Relaxed structures from a DFT study of an adlayer of NH on Mo(111)

They can include metastable forms and reference structures, such as a clean host or a free molecule. Learned potentials proposed many of the starting structures, and made any amorphous part.

A slab (H18Mo84N18), relaxed in rev-vdW-DF2 with the first 42 atoms held:
120
Lattice="11.7814 0 0 -5.8907 10.203 0 0 0 27.5" pbc="T T F"
Mo 9.257 0.486 6
Mo 1.683 1.943 6
Mo 5.891 3.401 6
Mo -1.683 4.859 6
Mo 2.525 6.316 6
Mo 6.732 7.774 6
Mo -0.841 9.231 6
Mo 6.732 0.972 6.909
Mo -0.841 2.429 6.909
Mo 3.366 3.887 6.909
Mo 7.574 5.344 6.909
Mo 0 6.802 6.909
Mo 4.208 8.26 6.909
Mo -3.366 9.717 6.909
Mo 0 0 7.818
Mo 4.208 1.458 7.818
Mo 8.415 2.915 7.818
Mo 0.842 4.373 7.818
Mo 5.049 5.83 7.818
Mo -2.525 7.288 7.818
Mo 1.683 8.745 7.818
Mo 9.257 0.486 8.727
Mo 1.683 1.943 8.727
Mo 5.891 3.401 8.727
Mo -1.683 4.859 8.727
Mo 2.525 6.316 8.727
Mo 6.732 7.774 8.727
Mo -0.841 9.231 8.727
Mo 6.732 0.972 9.636
Mo -0.841 2.429 9.636
Mo 3.366 3.887 9.636
Mo 7.574 5.344 9.636
Mo 0 6.802 9.636
Mo 4.208 8.26 9.636
Mo -3.366 9.717 9.636
Mo 0 0 10.545
Mo 4.208 1.458 10.545
Mo 8.415 2.915 10.545
Mo 0.842 4.373 10.545
Mo 5.049 5.83 10.545
Mo -2.525 7.288 10.545
Mo 1.683 8.745 10.545
Mo 9.239 0.458 11.445
Mo 1.672 1.947 11.429
Mo 5.884 3.41 11.437
Mo -1.663 4.86 11.445
Mo 6.754 7.799 11.447
Mo 2.523 6.338 11.451
Mo -0.86 9.226 11.473
Mo 3.377 3.907 12.342
Mo 6.702 0.968 12.357
Mo -0.842 2.408 12.378
Mo 7.596 5.352 12.354
Mo 0.006 6.83 12.382
Mo 4.217 8.275 12.385
Mo -3.39 9.714 12.386
Mo 8.372 2.854 13.242
Mo 5.137 5.868 13.24
Mo 11.76 -0.001 13.346
Mo 4.163 1.474 13.285
Mo 0.875 4.328 13.325
Mo -2.514 7.291 13.347
Mo 1.634 8.759 13.346
Mo -1.57 4.914 14.104
Mo 2.504 6.373 14.127
Mo 9.248 0.464 14.231
Mo 1.69 1.924 14.157
Mo 5.919 3.486 14.234
Mo 6.705 7.755 14.228
Mo -0.941 9.255 14.282
Mo 6.491 0.977 15.031
Mo 3.484 4.152 14.968
Mo 7.807 5.121 15.023
Mo -1.046 2.59 15.063
Mo 4.153 8.187 15.147
Mo 0.117 6.616 15.24
Mo -3.443 9.699 15.246
N 3.628 6.083 15.919
N -2.337 4.1 15.954
Mo 1.064 4.104 16.038
Mo -2.523 7.345 16.016
Mo 1.558 8.857 15.977
N 1.888 1.223 16.142
N 5.798 2.648 16.135
N 9.642 1.125 16.166
N 5.87 7.832 16.176
N -0.582 8.347 16.199
Mo 4.009 1.602 16.32
Mo -0.014 0.542 16.392
Mo 8.107 2.474 16.432
Mo 5.69 5.836 16.364
N 3.002 3.469 16.847
H -1.97 4.521 16.823
N 7.808 6.117 16.825
H 3.07 6.258 16.771
N 7.169 0.498 16.916
N -0.073 2.606 16.921
N 3.206 8.563 16.912
H 9.436 0.516 16.979
H 1.926 1.759 17.038
H 5.87 3.241 16.986
N 0.546 5.724 16.983
H 6.296 8.272 17
N -3.243 8.886 16.996
H -0.766 8.813 17.104
H 3.482 3.997 17.597
H 6.455 0.623 17.652
H -0.692 2.808 17.721
H 8.086 5.592 17.674
H 3.671 8.817 17.793
N 4.287 0.898 17.924
N 5.503 5.011 17.947
H 0.511 6.088 17.947
H -3.495 9.191 17.944
N 5.769 10.153 18.091
N 8.043 2.993 18.159
H 5.842 4.632 18.836
H 4.232 0.561 18.892
H 7.571 2.775 19.048
H 11.41 0.182 19.063

A slab (H18Mo84N18), relaxed in rev-vdW-DF2 with the first 42 atoms held:
120
Lattice="11.7814 0 0 -5.8907 10.203 0 0 0 27.5" pbc="T T F"
Mo 9.257 0.486 6
Mo 1.683 1.943 6
Mo 5.891 3.401 6
Mo -1.683 4.859 6
Mo 2.525 6.316 6
Mo 6.732 7.774 6
Mo -0.841 9.231 6
Mo 6.732 0.972 6.909
Mo -0.841 2.429 6.909
Mo 3.366 3.887 6.909
Mo 7.574 5.344 6.909
Mo 0 6.802 6.909
Mo 4.208 8.26 6.909
Mo -3.366 9.717 6.909
Mo 0 0 7.818
Mo 4.208 1.458 7.818
Mo 8.415 2.915 7.818
Mo 0.842 4.373 7.818
Mo 5.049 5.83 7.818
Mo -2.525 7.288 7.818
Mo 1.683 8.745 7.818
Mo 9.257 0.486 8.727
Mo 1.683 1.943 8.727
Mo 5.891 3.401 8.727
Mo -1.683 4.859 8.727
Mo 2.525 6.316 8.727
Mo 6.732 7.774 8.727
Mo -0.841 9.231 8.727
Mo 6.732 0.972 9.636
Mo -0.841 2.429 9.636
Mo 3.366 3.887 9.636
Mo 7.574 5.344 9.636
Mo 0 6.802 9.636
Mo 4.208 8.26 9.636
Mo -3.366 9.717 9.636
Mo 0 0 10.545
Mo 4.208 1.458 10.545
Mo 8.415 2.915 10.545
Mo 0.842 4.373 10.545
Mo 5.049 5.83 10.545
Mo -2.525 7.288 10.545
Mo 1.683 8.745 10.545
Mo -1.683 4.867 11.395
Mo 6.749 7.773 11.443
Mo -0.855 9.248 11.446
Mo 9.279 0.471 11.457
Mo 1.676 1.961 11.479
Mo 5.873 3.39 11.466
Mo 2.528 6.316 11.484
Mo -0.824 2.434 12.325
Mo 0.004 6.837 12.334
Mo 6.703 0.998 12.361
Mo 3.365 3.909 12.427
Mo 7.563 5.3 12.364
Mo 4.236 8.229 12.411
Mo -3.405 9.731 12.367
Mo 8.396 2.847 13.229
Mo 4.175 1.492 13.304
Mo 0.828 4.407 13.315
Mo 5.122 5.788 13.311
Mo -2.518 7.247 13.328
Mo 1.72 8.807 13.266
Mo -5.87 10.197 13.302
Mo -1.653 4.857 14.035
Mo 9.246 0.474 14.139
Mo -0.943 9.378 14.099
Mo 2.443 6.42 14.222
Mo 6.802 7.691 14.173
Mo 1.655 1.99 14.309
Mo 5.828 3.314 14.403
Mo -0.901 2.453 15.008
Mo 0.089 7.096 14.974
Mo 3.266 4.108 15.142
Mo 7.728 4.957 15.05
Mo 4.271 8.174 15.116
Mo -3.31 9.551 15.144
Mo 6.807 0.846 15.271
Mo 11.737 0.017 15.901
N 7.469 2.893 15.923
N 0.079 9.025 15.899
N -1.495 4.136 15.987
N 3.631 6.197 15.976
Mo 0.445 4.736 16.078
Mo -2.49 7.021 16.074
N 1.954 1.059 16.173
Mo 4.053 1.491 16.202
N 4.803 3.335 16.238
N 6.101 7.959 16.177
Mo 5.678 5.983 16.354
Mo 2.022 8.724 16.505
H -0.534 9.192 16.712
H 6.977 3.073 16.811
H -2.051 4.236 16.842
N 3.964 9.594 16.788
Mo 9.032 1.555 16.921
N -0.691 1.67 16.917
N 2.058 4.181 16.892
N 7.89 5.846 16.912
H 3.089 6.228 16.853
N -0.671 6.402 16.855
N -2.868 8.707 16.915
H 6.628 8.212 17.036
H 1.705 1.342 17.133
N 7.393 0.408 17.222
H 5.11 3.674 17.165
H -0.226 6.924 17.626
H -0.223 2.184 17.674
H 4.248 9.263 17.726
H 2.324 3.698 17.76
H 8.006 5.342 17.802
H -2.887 9.139 17.85
N 4.407 1.078 17.902
H 6.752 0.494 18.018
N 1.95 7.748 17.98
N 5.454 5.459 18.075
N 8.756 2.595 18.344
H 4.58 0.981 18.909
H 8.173 3.262 18.87
H 1.938 7.255 18.878
H 5.827 5.281 19.013

A slab (H18Mo84N18), relaxed in rev-vdW-DF2 with the first 42 atoms held:
120
Lattice="11.7814 0 0 -5.8907 10.203 0 0 0 27.5" pbc="T T F"
Mo 9.257 0.486 6
Mo 1.683 1.943 6
Mo 5.891 3.401 6
Mo -1.683 4.859 6
Mo 2.525 6.316 6
Mo 6.732 7.774 6
Mo -0.841 9.231 6
Mo 6.732 0.972 6.909
Mo -0.841 2.429 6.909
Mo 3.366 3.887 6.909
Mo 7.574 5.344 6.909
Mo 0 6.802 6.909
Mo 4.208 8.26 6.909
Mo -3.366 9.717 6.909
Mo 0 0 7.818
Mo 4.208 1.458 7.818
Mo 8.415 2.915 7.818
Mo 0.842 4.373 7.818
Mo 5.049 5.83 7.818
Mo -2.525 7.288 7.818
Mo 1.683 8.745 7.818
Mo 9.257 0.486 8.727
Mo 1.683 1.943 8.727
Mo 5.891 3.401 8.727
Mo -1.683 4.859 8.727
Mo 2.525 6.316 8.727
Mo 6.732 7.774 8.727
Mo -0.841 9.231 8.727
Mo 6.732 0.972 9.636
Mo -0.841 2.429 9.636
Mo 3.366 3.887 9.636
Mo 7.574 5.344 9.636
Mo 0 6.802 9.636
Mo 4.208 8.26 9.636
Mo -3.366 9.717 9.636
Mo 0 0 10.545
Mo 4.208 1.458 10.545
Mo 8.415 2.915 10.545
Mo 0.842 4.373 10.545
Mo 5.049 5.83 10.545
Mo -2.525 7.288 10.545
Mo 1.683 8.745 10.545
Mo -1.692 4.86 11.423
Mo 6.735 7.77 11.44
Mo -0.86 9.251 11.429
Mo 9.274 0.491 11.466
Mo 1.678 1.954 11.482
Mo 5.883 3.379 11.479
Mo 2.53 6.332 11.467
Mo 0.01 6.859 12.342
Mo -3.397 9.716 12.349
Mo 6.733 0.971 12.393
Mo -0.82 2.432 12.375
Mo 3.326 3.904 12.391
Mo 7.567 5.309 12.391
Mo 4.208 8.244 12.428
Mo 0.84 4.42 13.242
Mo 0.012 0.015 13.304
Mo 4.135 1.479 13.338
Mo 8.433 2.83 13.292
Mo 5.079 5.781 13.262
Mo -2.527 7.247 13.314
Mo 1.711 8.798 13.275
Mo -1.569 4.967 14.049
Mo 6.783 7.715 14.142
Mo -0.948 9.363 14.062
Mo 5.755 3.415 14.19
Mo 2.382 6.398 14.22
Mo 9.292 0.47 14.272
Mo 1.709 1.91 14.335
Mo -0.765 2.693 15.053
Mo 3.271 4.111 15.103
Mo 7.706 4.874 15.073
Mo 0 7.184 15.068
Mo 4.24 8.01 15.101
Mo -3.342 9.479 15.13
Mo 6.626 1.007 15.185
Mo 11.722 0.034 15.821
N 1.261 3.32 15.869
N 6.835 3.068 16.002
N -2.121 4.165 15.978
N 3.578 6.138 16.025
N -0.029 9.168 15.96
N 3.825 9.705 16.137
N 1.94 0.891 16.215
Mo 8.753 2.281 16.2
Mo 5.638 5.985 16.218
Mo -2.662 6.929 16.166
N 6.048 7.989 16.177
Mo 4.058 1.442 16.424
Mo 0.615 5.135 16.399
Mo 1.949 8.899 16.427
H 1.471 2.896 16.789
N 3.918 3.16 16.759
H -0.591 9.316 16.817
N 10.789 1.697 16.851
H 6.287 3.233 16.861
H -1.896 4.606 16.884
H 3.056 6.219 16.904
N -2.968 8.647 16.899
N 7.618 0.712 17.009
N 7.635 5.793 16.965
N -0.869 6.568 16.964
H 6.562 8.143 17.061
H 3.892 10.12 17.085
H 1.719 1.079 17.211
H -0.553 2.122 17.682
H -2.601 9.165 17.728
H 6.949 0.857 17.782
H 7.764 5.235 17.822
H -0.593 7.129 17.785
N 1.425 5.438 17.949
N 4.456 0.562 18
N 5.203 5.415 18.07
N 2 8.311 18.11
H 4.264 5.136 18.367
H 1.648 6.271 18.523
H 5.872 5.25 18.825
H 4.516 0.962 18.944
H 2.087 8.52 19.112

A slab (H21Mo84N21), relaxed in rev-vdW-DF2 with the first 42 atoms held:
126
Lattice="11.7814 0 0 -5.8907 10.203 0 0 0 27.5" pbc="T T F"
Mo 9.257 0.486 6
Mo 1.683 1.943 6
Mo 5.891 3.401 6
Mo -1.683 4.859 6
Mo 2.525 6.316 6
Mo 6.732 7.774 6
Mo -0.841 9.231 6
Mo 6.732 0.972 6.909
Mo -0.841 2.429 6.909
Mo 3.366 3.887 6.909
Mo 7.574 5.344 6.909
Mo 0 6.802 6.909
Mo 4.208 8.26 6.909
Mo -3.366 9.717 6.909
Mo 0 0 7.818
Mo 4.208 1.458 7.818
Mo 8.415 2.915 7.818
Mo 0.842 4.373 7.818
Mo 5.049 5.83 7.818
Mo -2.525 7.288 7.818
Mo 1.683 8.745 7.818
Mo 9.257 0.486 8.727
Mo 1.683 1.943 8.727
Mo 5.891 3.401 8.727
Mo -1.683 4.859 8.727
Mo 2.525 6.316 8.727
Mo 6.732 7.774 8.727
Mo -0.841 9.231 8.727
Mo 6.732 0.972 9.636
Mo -0.841 2.429 9.636
Mo 3.366 3.887 9.636
Mo 7.574 5.344 9.636
Mo 0 6.802 9.636
Mo 4.208 8.26 9.636
Mo -3.366 9.717 9.636
Mo 0 0 10.545
Mo 4.208 1.458 10.545
Mo 8.415 2.915 10.545
Mo 0.842 4.373 10.545
Mo 5.049 5.83 10.545
Mo -2.525 7.288 10.545
Mo 1.683 8.745 10.545
Mo 9.261 0.475 11.447
Mo 5.878 3.409 11.446
Mo 2.528 6.346 11.412
Mo -0.853 9.227 11.426
Mo 1.666 1.941 11.467
Mo -1.682 4.846 11.463
Mo 6.748 7.791 11.457
Mo 3.367 3.887 12.349
Mo 0.001 6.787 12.294
Mo 6.698 0.973 12.393
Mo -0.846 2.422 12.413
Mo 7.587 5.334 12.357
Mo 4.234 8.282 12.393
Mo -3.38 9.719 12.395
Mo 4.157 1.497 13.274
Mo 8.394 2.849 13.26
Mo 0.872 4.366 13.263
Mo 5.103 5.851 13.254
Mo -2.541 7.24 13.333
Mo 1.701 8.784 13.322
Mo -0.003 0.013 13.352
Mo 2.491 6.37 14.032
Mo -0.856 9.076 14.048
Mo 9.25 0.479 14.233
Mo -1.617 4.922 14.162
Mo 6.759 7.772 14.217
Mo 1.674 1.99 14.266
Mo 5.845 3.453 14.281
Mo 3.357 4.096 15.017
Mo 7.694 5.083 15.025
Mo 0.096 6.779 14.969
Mo 6.391 0.898 15.082
Mo -3.241 9.721 15.142
Mo 4.196 8.135 15.16
Mo -0.912 2.666 15.253
N -0.042 4.743 15.783
N 3.419 6.07 15.9
N -1.116 9.895 15.887
N 9.296 3.998 15.978
N 9.673 1.16 16.121
N 5.97 7.805 16.132
N 1.922 1.103 16.224
N 5.86 2.635 16.178
Mo 1.783 8.893 16.23
Mo -0.017 0.362 16.294
Mo 4.042 1.638 16.309
Mo 5.512 5.865 16.268
Mo 8.009 2.458 16.453
Mo -2.717 7.025 16.525
H -0.625 5.017 16.601
N 0.715 7.413 16.749
H 2.882 6.231 16.764
H -0.955 9.362 16.758
H -2.215 4.417 16.884
N 7.234 0.48 16.98
H 9.573 0.66 17.025
H 5.776 3.222 17.044
N 3.218 3.443 16.981
Mo 1.271 3.686 16.96
N 7.509 5.84 16.958
H 6.354 8.183 17.015
N 3.458 8.619 17.018
N -3.231 8.763 16.965
N -0.114 2.278 17.217
H 2.005 1.19 17.254
H 3.855 4.033 17.636
H 0.833 6.828 17.586
H 6.501 0.524 17.72
H 7.691 5.18 17.732
N -1.674 6.409 17.808
H 4.059 8.833 17.83
H -2.982 9.292 17.821
N 5.15 4.976 17.876
H -0.733 2.351 18.038
N 5.887 9.892 18.004
N 4.261 1.077 18.068
N 7.888 2.966 18.179
N 1.201 4.748 18.387
H -1.007 6.026 18.488
H 5.748 4.881 18.707
H 0.013 0.117 18.943
H 4.073 1.592 18.941
H 7.368 2.772 19.046
H 1.576 5.431 19.055

A slab (H21Mo84N21), relaxed in rev-vdW-DF2 with the first 42 atoms held:
126
Lattice="11.7814 0 0 -5.8907 10.203 0 0 0 27.5" pbc="T T F"
Mo 9.257 0.486 6
Mo 1.683 1.943 6
Mo 5.891 3.401 6
Mo -1.683 4.859 6
Mo 2.525 6.316 6
Mo 6.732 7.774 6
Mo -0.841 9.231 6
Mo 6.732 0.972 6.909
Mo -0.841 2.429 6.909
Mo 3.366 3.887 6.909
Mo 7.574 5.344 6.909
Mo 0 6.802 6.909
Mo 4.208 8.26 6.909
Mo -3.366 9.717 6.909
Mo 0 0 7.818
Mo 4.208 1.458 7.818
Mo 8.415 2.915 7.818
Mo 0.842 4.373 7.818
Mo 5.049 5.83 7.818
Mo -2.525 7.288 7.818
Mo 1.683 8.745 7.818
Mo 9.257 0.486 8.727
Mo 1.683 1.943 8.727
Mo 5.891 3.401 8.727
Mo -1.683 4.859 8.727
Mo 2.525 6.316 8.727
Mo 6.732 7.774 8.727
Mo -0.841 9.231 8.727
Mo 6.732 0.972 9.636
Mo -0.841 2.429 9.636
Mo 3.366 3.887 9.636
Mo 7.574 5.344 9.636
Mo 0 6.802 9.636
Mo 4.208 8.26 9.636
Mo -3.366 9.717 9.636
Mo 0 0 10.545
Mo 4.208 1.458 10.545
Mo 8.415 2.915 10.545
Mo 0.842 4.373 10.545
Mo 5.049 5.83 10.545
Mo -2.525 7.288 10.545
Mo 1.683 8.745 10.545
Mo 9.269 0.46 11.434
Mo 5.883 3.427 11.439
Mo 2.515 6.331 11.435
Mo -0.851 9.239 11.419
Mo 1.663 1.962 11.475
Mo -1.661 4.853 11.47
Mo 6.722 7.781 11.482
Mo 6.738 0.995 12.32
Mo 3.349 3.899 12.346
Mo 0.001 6.807 12.343
Mo -0.832 2.424 12.404
Mo 7.557 5.338 12.384
Mo 4.245 8.263 12.39
Mo -3.411 9.705 12.395
Mo 4.197 1.51 13.247
Mo 8.42 2.867 13.238
Mo -2.585 7.235 13.245
Mo 5.095 5.851 13.277
Mo 1.675 8.755 13.316
Mo 0.865 4.382 13.422
Mo 5.882 10.183 13.355
Mo -1.703 4.933 14.146
Mo 2.553 6.377 14.086
Mo -0.827 9.31 14.05
Mo 9.262 0.469 14.196
Mo 1.713 1.928 14.227
Mo 5.835 3.415 14.268
Mo 6.758 7.702 14.539
Mo 6.56 0.928 14.968
Mo 3.373 4.04 15.001
Mo -0.186 6.902 14.989
Mo -3.222 9.626 15.017
Mo 7.71 5.011 15.105
Mo 4.129 8.195 15.153
Mo -0.901 2.655 15.252
N 0.16 4.594 15.49
N -1.415 8.437 15.844
N 3.352 5.896 15.971
Mo -0.064 0.369 16.149
N 9.662 1.122 16.096
N 9.375 3.951 16.055
N 1.961 0.987 16.178
N 5.872 2.526 16.161
H -0.343 5.165 16.228
Mo 1.718 8.817 16.163
Mo 4.087 1.417 16.261
N 5.59 7.505 16.325
Mo 5.435 5.59 16.383
Mo -2.681 6.853 16.426
N -3.943 8.34 16.38
Mo 8.052 2.423 16.512
N 0.782 7.291 16.749
H -1.046 8.896 16.691
H 2.817 6.11 16.82
N 7.221 0.421 16.897
N 3.27 3.199 16.918
Mo 1.306 3.511 16.868
H -2.095 4.396 16.936
H 9.568 0.553 16.963
H 5.796 3.086 17.041
N 7.435 5.7 17.021
N 3.381 8.597 16.997
H 1.952 1.025 17.212
N -0.128 2.192 17.212
H 5.793 8.018 17.209
H -4.464 8.662 17.217
H 1.058 6.539 17.397
H 6.479 0.47 17.617
H 3.844 3.741 17.625
N 4.327 0.51 17.781
H 7.659 5.089 17.82
N 5.898 9.745 17.849
N -1.826 6.368 17.914
H 3.939 8.722 17.855
H -0.734 2.264 18.041
N 5.172 4.76 17.996
N 1.145 4.627 18.235
N 7.919 2.842 18.252
H -1.711 10.168 18.637
H -1.496 5.922 18.774
H -5.863 10.173 18.788
H 5.673 4.612 18.879
H 0.966 5.298 18.988
H 7.44 2.596 19.13

A slab (H21Mo84N21), relaxed in rev-vdW-DF2 with the first 42 atoms held:
126
Lattice="11.7814 0 0 -5.8907 10.203 0 0 0 27.5" pbc="T T F"
Mo 9.257 0.486 6
Mo 1.683 1.943 6
Mo 5.891 3.401 6
Mo -1.683 4.859 6
Mo 2.525 6.316 6
Mo 6.732 7.774 6
Mo -0.841 9.231 6
Mo 6.732 0.972 6.909
Mo -0.841 2.429 6.909
Mo 3.366 3.887 6.909
Mo 7.574 5.344 6.909
Mo 0 6.802 6.909
Mo 4.208 8.26 6.909
Mo -3.366 9.717 6.909
Mo 0 0 7.818
Mo 4.208 1.458 7.818
Mo 8.415 2.915 7.818
Mo 0.842 4.373 7.818
Mo 5.049 5.83 7.818
Mo -2.525 7.288 7.818
Mo 1.683 8.745 7.818
Mo 9.257 0.486 8.727
Mo 1.683 1.943 8.727
Mo 5.891 3.401 8.727
Mo -1.683 4.859 8.727
Mo 2.525 6.316 8.727
Mo 6.732 7.774 8.727
Mo -0.841 9.231 8.727
Mo 6.732 0.972 9.636
Mo -0.841 2.429 9.636
Mo 3.366 3.887 9.636
Mo 7.574 5.344 9.636
Mo 0 6.802 9.636
Mo 4.208 8.26 9.636
Mo -3.366 9.717 9.636
Mo 0 0 10.545
Mo 4.208 1.458 10.545
Mo 8.415 2.915 10.545
Mo 0.842 4.373 10.545
Mo 5.049 5.83 10.545
Mo -2.525 7.288 10.545
Mo 1.683 8.745 10.545
Mo 9.257 0.473 11.437
Mo 5.876 3.411 11.442
Mo 2.527 6.344 11.412
Mo -0.857 9.228 11.422
Mo 1.665 1.94 11.461
Mo -1.682 4.847 11.473
Mo 6.754 7.786 11.454
Mo 3.367 3.891 12.347
Mo 0.003 6.795 12.303
Mo 6.698 0.971 12.386
Mo -0.856 2.421 12.402
Mo 7.607 5.328 12.372
Mo 4.236 8.281 12.393
Mo -3.384 9.715 12.393
Mo 8.375 2.848 13.248
Mo 4.15 1.504 13.27
Mo 0.876 4.361 13.28
Mo 5.114 5.853 13.25
Mo 1.698 8.791 13.311
Mo 5.886 10.195 13.335
Mo -2.524 7.23 13.356
Mo 2.496 6.386 14.037
Mo -0.866 9.103 14.042
Mo 9.245 0.465 14.233
Mo -1.534 4.913 14.229
Mo 6.767 7.767 14.229
Mo 1.647 1.986 14.251
Mo 5.848 3.464 14.28
Mo 3.361 4.118 15.003
Mo 7.723 5.075 15.035
Mo 0.142 6.856 14.984
Mo 6.378 0.91 15.079
Mo -1.012 2.493 15.115
Mo -3.256 9.732 15.144
Mo 4.212 8.137 15.162
N 9.345 3.983 15.942
N -0.043 5.029 15.896
N 3.434 6.083 15.899
N -1.14 9.921 15.881
N 5.978 7.801 16.149
N 1.906 1.117 16.209
N 9.618 1.084 16.164
N 5.854 2.644 16.173
Mo -0.01 0.343 16.298
Mo 4.018 1.665 16.297
Mo 5.529 5.849 16.279
Mo 1.799 8.94 16.261
Mo 8.032 2.438 16.43
Mo -2.72 7.042 16.561
H -0.646 5.211 16.724
H -0.969 9.383 16.746
H 2.899 6.247 16.764
N 0.678 7.518 16.792
Mo 1.188 3.77 16.91
H -2.133 4.342 16.862
N 7.189 0.507 17
N 3.152 3.474 16.955
N 7.529 5.822 16.964
H 6.371 8.171 17.03
N 3.467 8.604 17.032
N -3.247 8.78 16.976
H 9.546 0.565 17.056
N -0.145 2.329 17.104
H 5.809 3.181 17.067
H 1.978 1.261 17.233
H 3.757 4.037 17.629
H 0.778 6.928 17.628
H 6.438 0.56 17.721
H 7.718 5.156 17.734
H 4.075 8.78 17.847
H -3.011 9.316 17.83
H -0.796 2.406 17.9
N 5.161 5.015 17.897
N -1.716 6.465 17.891
N 5.873 9.946 18.029
N 4.24 1.129 18.061
N 7.97 2.986 18.157
N 1.195 4.706 18.424
H -1.101 6.094 18.625
H 5.743 4.866 18.731
H 4.059 1.638 18.939
H -0.082 0.183 18.96
H 7.47 2.768 19.031
H 1.676 5.295 19.115

A slab (H23Mo84N23), relaxed in rev-vdW-DF2 with the first 42 atoms held:
130
Lattice="11.7814 0 0 -5.8907 10.203 0 0 0 27.5" pbc="T T F"
Mo 9.257 0.486 6
Mo 1.683 1.943 6
Mo 5.891 3.401 6
Mo -1.683 4.859 6
Mo 2.525 6.316 6
Mo 6.732 7.774 6
Mo -0.841 9.231 6
Mo 6.732 0.972 6.909
Mo -0.841 2.429 6.909
Mo 3.366 3.887 6.909
Mo 7.574 5.344 6.909
Mo 0 6.802 6.909
Mo 4.208 8.26 6.909
Mo -3.366 9.717 6.909
Mo 0 0 7.818
Mo 4.208 1.458 7.818
Mo 8.415 2.915 7.818
Mo 0.842 4.373 7.818
Mo 5.049 5.83 7.818
Mo -2.525 7.288 7.818
Mo 1.683 8.745 7.818
Mo 9.257 0.486 8.727
Mo 1.683 1.943 8.727
Mo 5.891 3.401 8.727
Mo -1.683 4.859 8.727
Mo 2.525 6.316 8.727
Mo 6.732 7.774 8.727
Mo -0.841 9.231 8.727
Mo 6.732 0.972 9.636
Mo -0.841 2.429 9.636
Mo 3.366 3.887 9.636
Mo 7.574 5.344 9.636
Mo 0 6.802 9.636
Mo 4.208 8.26 9.636
Mo -3.366 9.717 9.636
Mo 0 0 10.545
Mo 4.208 1.458 10.545
Mo 8.415 2.915 10.545
Mo 0.842 4.373 10.545
Mo 5.049 5.83 10.545
Mo -2.525 7.288 10.545
Mo 1.683 8.745 10.545
Mo 9.273 0.487 11.408
Mo 5.87 3.408 11.406
Mo 2.525 6.315 11.415
Mo 1.713 1.927 11.465
Mo -1.699 4.886 11.506
Mo 6.777 7.768 11.475
Mo -0.869 9.223 11.471
Mo 6.729 0.994 12.349
Mo 3.334 3.863 12.335
Mo 4.238 8.25 12.306
Mo -0.841 2.434 12.38
Mo 7.574 5.384 12.411
Mo -0.01 6.77 12.381
Mo -3.353 9.702 12.459
Mo 8.413 2.962 13.219
Mo 0.802 4.321 13.235
Mo 1.674 8.758 13.211
Mo 5.041 5.869 13.281
Mo -5.859 10.171 13.306
Mo 4.223 1.422 13.46
Mo -2.489 7.263 13.561
Mo 9.298 0.395 14.015
Mo 5.811 3.424 14.005
Mo 2.637 6.354 14.054
Mo -0.73 9.241 14.087
Mo 1.632 1.878 14.254
Mo 6.654 7.864 14.258
Mo -1.711 4.806 14.506
Mo 3.168 3.957 15.023
Mo 0.293 6.664 15.049
Mo 7.055 1.233 15.076
Mo -0.974 2.272 15.136
Mo 7.285 5.109 15.09
Mo 4.057 8.275 15.106
N 3.381 1.637 15.459
N -3.423 7.592 15.47
Mo -3.069 9.684 15.5
N 9.061 1.25 15.929
N 6.591 3.167 15.915
N 1.998 5.529 15.895
Mo 1.47 8.908 15.909
N 0.809 1.847 16.113
N 5.809 8.159 16.147
N 8.894 4.917 16.222
N -0.654 5.368 16.244
H 3.188 2.221 16.313
H -3.813 7.086 16.291
Mo 5.747 10.168 16.391
Mo 0.712 3.952 16.485
Mo 4.721 5.927 16.639
Mo -1.531 7.742 16.624
H 9.187 0.605 16.724
Mo 4.94 0.825 16.729
Mo 8.581 3.06 16.719
H 5.878 3.328 16.653
N 4.058 4.15 16.841
H 2.327 5.975 16.77
N 3.128 8.584 16.823
N 6.583 5.682 16.949
N 6.825 0.328 17.035
H 1.284 1.7 17.026
H -2.75 5.556 17.044
N 0.422 7.598 17.019
H 6.217 7.694 16.971
N -1.153 3.046 17.125
N -4.223 9.863 17.115
H -1.065 5.434 17.183
N -1.853 9.482 17.404
H 3.494 3.916 17.675
H 7.324 0.739 17.836
H -0.945 2.284 17.787
H 6.93 5.233 17.807
H 0.785 7.02 17.789
H 3.529 8.516 17.765
H -4.162 9.165 17.868
N 10.877 0.156 17.994
N 4.772 1.875 18.143
N -2.288 6.924 18.088
N 1.364 3.906 18.163
N 4.133 6.459 18.226
H -2.352 9.602 18.293
N 8.125 2.898 18.433
H 4.895 2.549 18.904
H -2.865 7.068 18.927
H 10.71 0.231 19.002
H 1.317 3.5 19.105
H 3.688 6.525 19.144
H 8.315 2.884 19.441
